Relaxed structures: PtO2 on CdI2

In the stack, the two sheets are strained by up to about 3% to share a cell.

The stack (Cd7I14O26Pt13), relaxed in r2SCAN+rVV10:
60
Lattice="11.2447 0 0 -5.6223 9.7382 0 0 0 22.5164" pbc="T T F"
I 4.819 0.928 7.001
I 0.803 2.318 7
I 8.031 3.709 7
I 4.016 5.101 7.001
I 0 6.492 6.999
I -4.017 7.884 7
I 3.213 9.275 7.001
Cd 0 0 8.727
Cd 7.229 1.392 8.727
Cd 3.213 2.781 8.727
Cd -0.802 4.174 8.727
Cd 6.425 5.564 8.727
Cd 2.408 6.957 8.727
Cd -1.607 8.346 8.727
I -2.407 6.03 10.445
I 2.412 0.46 10.455
I 9.638 1.859 10.454
I 5.624 3.248 10.457
I 1.601 4.638 10.452
I 4.82 7.419 10.456
I 0.802 8.806 10.451
O 9.825 0.666 13.621
O 1.605 1.422 13.62
O 4.633 2.165 13.619
O 7.663 2.917 13.617
O -0.555 3.666 13.616
O 2.476 4.414 13.624
O 5.5 5.165 13.617
O -2.719 5.912 13.629
O 0.31 6.662 13.616
O 3.335 7.411 13.619
O 6.367 8.161 13.618
O -1.851 8.909 13.616
O 1.177 9.662 13.624
Pt 0.31 0.17 14.568
Pt 3.337 0.919 14.566
Pt 6.365 1.669 14.568
Pt 9.392 2.417 14.566
Pt 1.174 3.167 14.569
Pt 4.203 3.915 14.568
Pt 7.229 4.663 14.569
Pt -0.987 5.413 14.568
Pt 2.04 6.163 14.568
Pt 5.067 6.912 14.566
Pt -3.15 7.662 14.568
Pt -0.123 8.41 14.566
Pt 2.905 9.159 14.57
O 5.067 0.42 15.516
O 8.095 1.17 15.517
O -0.123 1.917 15.517
O 2.905 2.667 15.517
O 5.932 3.416 15.517
O -2.285 4.164 15.517
O 0.743 4.915 15.517
O 3.77 5.664 15.517
O 6.797 6.413 15.517
O -1.419 7.162 15.517
O 1.606 7.91 15.517
O 4.636 8.659 15.517
O -3.582 9.409 15.517
